Relaxed surfaces of Mg4B6O13 (I-43m)

Miller indices refer to the conventional cell with roughly a = 7.5 Å. A slab's termination, or an adsorbate's site, needn't be the most stable one. Unless it was free, the lattice is the bulk crystal's, which may come from another functional.

A (110) slab (12 B, 8 Mg and 26 O atoms), relaxed in r2SCAN:
46
Lattice="6.4776 0 0 -2.1592 6.1071 0 0 0 24.8979" pbc="T T F"
O 4.67 0.344 7.373
B 2.509 5.111 7.605
O 1.396 4.383 7.771
O 3.753 4.548 8.063
O 0.471 0.584 8.322
B 5.384 1.036 8.404
O 5.454 2.4 8.413
Mg 0.929 2.571 8.385
B -1.774 5.388 8.647
O 4.836 0.427 9.746
Mg 4.112 3.081 9.65
O -1.131 4.812 9.727
Mg 1.399 4.958 9.831
O 2.093 3.065 9.989
B 5.325 0.828 11.087
B -1.082 5.437 11.119
O 0.301 0.557 11.231
O 5.11 2.269 11.239
O 0.328 5.747 11.28
Mg 1.471 2.106 11.53
O 4.634 0.038 12.133
O 4.881 4.462 12.057
B 5.37 3.117 12.401
B 3.211 0.064 12.497
O 2.722 1.409 12.841
O 0.316 3.092 12.765
Mg 3.63 5.159 13.368
O 4.647 2.693 13.618
O 2.461 3.61 13.667
O 0.792 5.323 13.659
B 3.237 2.383 13.779
B 1.007 3.881 13.811
O 6.412 0.012 14.909
Mg 5.717 1.904 15.066
Mg 1.953 0.027 15.248
O 3.187 1.758 15.171
O 0.518 3.48 15.152
B 2.544 2.335 16.251
B 1.066 4.089 16.494
O 1.136 5.453 16.485
Mg 3.089 5.624 16.512
O 2.63 3.638 16.576
O 1.594 1.494 16.835
O 5.715 1.329 17.127
B 0.35 2.057 17.293
O 0.351 3.398 17.525

A (110) slab (12 B, 8 Mg and 26 O atoms), relaxed in r2SCAN with the first 20 atoms held:
46
Lattice="6.4776 0 0 -2.1592 6.1071 0 0 0 23.5756" pbc="T T F"
O 2.52 3.564 9.637
O 4.679 2.561 9.669
O 0.855 5.265 9.669
B 3.239 2.29 9.804
B 1.08 3.817 9.804
O 0 0 11.127
Mg 2.011 0 11.127
O 3.014 1.683 11.127
Mg -0.67 1.896 11.127
O 0.582 3.403 11.127
B 3.239 2.29 12.449
B 1.08 3.817 12.449
O 4.679 2.561 12.585
O 2.52 3.564 12.616
O 0.855 5.265 12.585
Mg 3.648 5.159 12.769
O 2.742 1.352 13.468
O 0.361 3.035 13.468
B 3.239 0 13.771
B -1.08 3.054 13.771
O 0.352 0.497 7.23
O 5.194 2.173 7.317
O 0.318 5.622 7.317
B 5.489 0.875 7.535
Mg 1.547 2.188 7.478
B -1.005 5.467 7.535
O 4.864 4.429 8.168
O 2.554 6.062 8.168
B 5.39 3.048 8.492
B 1.077 6.098 8.492
O 2.762 1.35 8.754
O 0.352 3.054 8.754
Mg 3.606 5.099 9.656
O 4.914 4.41 14.028
O 2.52 6.103 14.028
Mg 1.434 2.027 14.929
O 5.222 2.207 14.915
O 0.34 5.659 14.915
O 0.282 0.398 15.187
B 5.293 0.735 15.203
B -1.071 5.235 15.203
O 2.289 3.237 16.174
O 4.584 0.551 16.419
Mg 4.183 2.946 16.376
O -1.009 4.505 16.419
Mg 1.383 4.926 16.376

A (211) slab (24 B, 16 Mg and 52 O atoms), relaxed in r2SCAN with the first 38 atoms held:
92
Lattice="6.4776 0 0 0 10.5779 0 0 0 26.5343" pbc="T T F"
O 5.174 1.458 11.073
O 5.174 9.12 11.073
B 3.239 3.967 11.152
B 3.239 6.611 11.152
O 4.679 3.831 11.423
O 4.679 6.747 11.423
O 2.159 0 11.915
Mg 4.17 0 11.915
B 5.398 2.644 11.915
O 0.361 2.947 11.897
O 0.361 7.631 11.897
B 5.398 7.933 11.915
O 0.582 5.289 12.265
O 2.52 3.8 12.425
O 2.52 6.778 12.425
B 1.08 3.967 12.678
B 1.08 6.611 12.678
O 4.901 2.342 13.267
O 4.901 8.236 13.267
O 5.174 0 13.599
Mg 1.489 0 13.811
Mg 3.648 3.647 14.021
Mg 3.648 6.931 14.021
O 0.855 3.831 14.127
O 0.855 6.747 14.127
B 5.398 1.322 14.205
B 5.398 9.256 14.205
O 0.361 1.458 14.476
O 0.361 9.12 14.476
O 2.52 2.342 14.951
B 1.08 2.644 14.969
O 4.318 5.289 14.969
Mg 6.329 5.289 14.969
B 1.08 7.933 14.969
O 2.52 8.236 14.951
O 2.742 0 15.318
O 4.679 1.489 15.479
O 4.679 9.089 15.479
O 0.379 2.472 7.098
O 0.931 0.085 7.493
Mg 3.559 0.305 7.934
B 0.961 1.568 7.927
Mg 5.603 3.549 7.936
O 3.554 4.108 8.128
O 2.877 6.839 8.061
O 2.437 1.815 8.165
Mg 4.662 6.163 8.33
B 1.194 9.661 8.349
O 2.538 9.245 8.407
Mg 1.943 5.249 8.712
O 4.624 2.15 8.806
B 3.301 2.832 8.808
O 4.678 8.144 8.84
O 6.315 5.195 8.855
B 3.17 7.949 8.89
O 4.91 10.502 9.23
O 0.38 9.078 9.313
O 0.356 1.486 9.373
B 5.429 1.273 9.638
B 5.376 9.184 9.596
O 2.744 3.002 10.182
O 2.759 7.718 10.283
O 3.002 5.318 10.521
Mg 5.84 5.262 10.795
Mg 1.499 1.673 10.931
Mg 1.457 8.943 11.011
B 3.234 1.269 15.702
B 3.257 9.255 15.748
O 0.588 2.955 16.318
O 0.526 7.609 16.315
O 1.05 5.273 16.596
Mg 3.333 5.416 16.761
Mg 5.92 1.502 17.042
O 3.012 1.441 17.237
B 1.091 3.961 17.25
Mg 5.704 8.952 17.185
O 3.128 9.183 17.156
B 1.088 6.672 17.303
O 2.54 3.772 17.609
O 2.47 6.876 17.601
B 3.336 2.682 17.674
O 0.121 10.521 17.778
O 4.67 2.88 18.082
O 4.797 5.258 18.219
B 3.053 8.098 18.215
B 5.44 4.037 18.315
O 4.617 7.652 18.295
Mg 1.913 10.207 18.305
O 0.279 3.847 18.449
B 5.397 6.569 18.399
O 0.251 6.668 18.465
O 2.514 8.669 19.305

A (321) slab (36 B, 24 Mg and 78 O atoms), relaxed in r2SCAN with the first 54 atoms held:
138
Lattice="6.4776 0 0 -2.1592 16.158 0 0 0 26.6601" pbc="T T F"
O 3.014 3.144 11.158
O 2.742 5.506 11.275
O 0.361 10.022 11.287
Mg 5.807 3.104 11.367
B 3.239 1.731 11.504
B -1.08 9.81 11.504
O 0 13.85 11.504
Mg 2.011 13.85 11.504
O 4.679 1.547 11.745
B 5.398 0.289 12.004
O 0.361 0.589 12.043
B 3.239 4.328 12.004
O 4.679 4.41 12.296
Mg 1.489 6.646 12.262
O 5.174 6.806 12.401
O 2.742 11.295 12.389
O 2.52 1.327 12.723
O 0.582 2.819 12.847
O 0.361 5.188 12.928
Mg 1.489 9.87 12.882
B 1.08 1.443 13.003
B 5.398 5.482 13.003
O 5.174 9.67 12.952
O 3.014 13.532 13.157
O 2.52 4.251 13.286
O 2.742 15.894 13.274
Mg -0.67 13.491 13.366
B 1.08 4.039 13.503
O 2.159 8.079 13.503
Mg 4.17 8.079 13.503
B 3.239 12.118 13.503
O 4.679 11.934 13.744
B -1.08 10.676 14.003
O 0.361 10.976 14.042
B 3.239 14.715 14.003
Mg 3.648 0.875 14.261
O -1.798 14.797 14.295
O 0.855 1.036 14.4
O 4.901 5.524 14.388
O 2.52 11.714 14.722
O 0.582 13.207 14.846
Mg 3.648 4.1 14.881
O 0.361 15.576 14.927
O 0.855 3.899 14.951
B 1.08 11.83 15.002
B -1.08 15.869 15.002
O 5.174 7.761 15.156
O 4.901 10.123 15.273
O 2.52 14.639 15.285
Mg 1.489 7.721 15.365
Mg -0.148 2.308 15.502
O 4.318 2.308 15.502
B 5.398 6.348 15.502
B 1.08 14.427 15.502
O -1.293 14.702 7.147
O 0.323 1.014 7.377
Mg 1.504 14.944 7.613
O 0.415 13.159 7.731
B -0.977 13.596 7.794
B -1.248 16.113 7.952
O 2.511 12.091 8.06
Mg 5.497 2.066 8.319
B 1.181 12.097 8.321
O 0.221 16.155 8.263
O 3.406 2.25 8.465
O 0.393 6.545 8.458
O 4.731 12.852 8.677
O 4.617 0.351 8.865
Mg 5.556 5.235 8.895
O 2.728 14.255 8.916
B 3.241 0.979 8.989
O 3.442 4.974 8.96
B 3.266 12.924 8.985
O 0.932 8.9 9.109
Mg 2.165 3.552 9.247
O 0.579 11.313 9.252
O -1.838 15.688 9.322
B 0.969 7.376 9.366
O -0.05 3.452 9.493
Mg 3.493 8.677 9.512
B 3.242 15.515 9.532
O 2.451 7.148 9.621
B 3.29 5.981 9.92
B 1.088 9.975 9.959
O 4.683 6.502 10.083
O 2.539 10.168 10.315
Mg -0.704 12.374 10.31
O 2.768 0.9 10.419
O 3.07 12.551 10.41
O 0.366 7.228 10.81
Mg -0.656 15.672 10.811
O 4.851 8.64 10.902
B 5.433 7.262 11
O 4.688 10.978 10.989
B 3.254 11.227 10.998
O 2.995 15.425 11
O 0.347 6.131 15.814
B 1.019 4.862 16.008
B -1.058 8.982 15.978
O 2.517 5.045 16.166
Mg 3.593 11.239 16.247
O 0.383 9.052 16.307
O 0.93 11.447 16.4
O -1.555 15.923 16.423
O 4.607 5.924 16.749
B 3.218 6.119 16.707
Mg 3.819 14.294 16.706
O 2.575 7.241 16.998
O 0.854 14.263 17.034
O 1.086 1.995 17.136
B 0.978 10.149 17.118
Mg 3.305 2.044 17.184
O 4.686 8.929 17.25
O 2.487 9.852 17.186
O 0.526 4.305 17.315
O 4.415 12.633 17.3
B 1.11 0.55 17.519
Mg -0.271 12.207 17.657
B 1.197 15.388 17.691
B 3.419 9.048 17.836
O 2.557 0.315 17.855
B 1.094 3.198 18.068
O 2.537 15.513 18.113
Mg -0.607 5.7 18.298
O 2.524 3.316 18.444
O 0.295 10.394 18.369
B 5.461 0.439 18.529
O 4.829 1.693 18.616
O 0.296 0.26 18.688
Mg -0.796 8.823 18.92
B 5.445 2.901 19.037
B 3.259 4.352 19.003
Mg 2.054 7.26 19.039
O 4.678 4.037 19.097
O 3.429 8.674 19.145
O 0.283 2.994 19.245
O 0.149 7.191 19.163
O 2.885 5.545 19.31

A (310) slab (30 B, 20 Mg and 65 O atoms), relaxed in r2SCAN with the first 42 atoms held:
115
Lattice="7.4797 0 0 -3.7398 11.8264 0 0 0 26.1324" pbc="T T F"
Mg 2.579 3.1 10.98
O -1.053 4.717 10.954
Mg -2.579 10.93 11.142
O -0.625 10.793 11.211
B 0 1.774 11.285
B 0 7.687 11.285
O 2.687 4.987 11.495
O 1.053 6.715 11.62
O 1.053 0.923 11.863
O 4.793 6.173 11.891
O 3.74 9.461 11.877
O 4.793 0.381 12.133
O 6.427 2.109 12.258
B 3.74 5.322 12.468
O -0.625 8.129 12.543
B 0 11.235 12.468
Mg 4.901 7.993 12.611
O 2.687 2.379 12.799
Mg -1.161 3.996 12.773
O 4.365 4.065 12.91
B 1.87 1.183 13.059
B 5.61 1.183 13.059
O 0.625 10.127 13.209
Mg 2.579 10.195 13.345
O -1.053 11.812 13.319
Mg 1.161 6.199 13.508
O 3.115 6.063 13.576
B 3.74 2.957 13.651
B 0 8.87 13.651
O 6.427 0.257 13.861
O 4.793 1.984 13.985
O 0 4.731 14.242
O 1.053 8.019 14.228
O 1.053 1.443 14.256
O 4.793 7.477 14.499
O -1.053 9.204 14.623
B 0 0.591 14.833
B 3.74 6.505 14.833
O 3.115 3.399 14.908
Mg 1.161 3.262 14.976
Mg -1.161 11.092 15.139
O 2.687 9.475 15.165
O 1.278 3.501 7.293
O -2.672 9.788 7.446
O -1.043 11.661 7.611
Mg 1.554 5.277 7.879
O 3.415 5.402 7.879
Mg 2.473 1.656 7.951
B 0.301 2.938 8.031
B 3.9 9.005 8.023
O 2.603 11.779 8.109
O 0.508 1.605 8.188
O 4.27 7.683 8.27
B -1.827 10.774 8.273
O 2.66 9.394 8.592
O -0.68 3.672 8.74
Mg 4.735 3.986 8.711
Mg -1.299 7.904 8.681
B 2.076 10.682 8.661
B -0.077 0.527 8.95
B 3.757 6.361 8.869
O -1.047 9.735 9.147
O -2.796 11.378 9.28
O 3.696 2.431 9.41
O 4.906 5.73 9.51
O 1.051 10.866 9.539
O 1.016 5.105 9.748
O 2.687 6.775 9.819
B -0.034 4.156 10.118
B -0.029 10.025 10.13
Mg 4.833 0.933 10.236
O 6.802 1.024 10.194
O -1.042 7.132 10.445
Mg 2.542 8.598 10.541
O 0.627 8.787 10.551
B -1.848 5.938 10.731
B 1.862 5.893 10.695
O 0.612 3.021 10.763
O -3.126 11.172 15.292
B 1.91 8.239 15.428
O 4.389 5.393 15.499
B -1.879 8.297 15.468
Mg -1.179 5.561 15.708
O 2.686 7.032 15.658
O 6.804 1.346 15.889
Mg 4.833 1.456 16.021
B 3.709 4.206 16.008
B 3.719 10.027 16.017
O -1.029 7.401 16.254
O -2.689 9.114 16.354
O 4.806 3.374 16.572
O 1.153 8.473 16.595
O -0.029 11.745 16.691
O 0.909 2.849 16.815
O 2.687 4.507 16.947
B -0.07 1.842 17.156
B 0.015 7.811 17.256
O 3.08 10.543 17.325
B 5.821 3.517 17.485
Mg 0.96 10.155 17.48
O -1.053 4.777 17.582
Mg 2.624 6.394 17.646
B 1.937 3.445 17.82
O 0.575 6.48 17.804
O 0.524 0.768 17.893
O 6.305 2.367 17.975
B -3.395 11.243 18.038
B 0.22 5.184 18.114
Mg 2.471 0.656 18.198
O -0.38 8.753 18.215
O 2.739 2.502 18.385
Mg -2.319 8.739 18.369
O 3.871 7.392 18.617
O 1.103 4.366 18.686
O -2.397 10.683 18.73
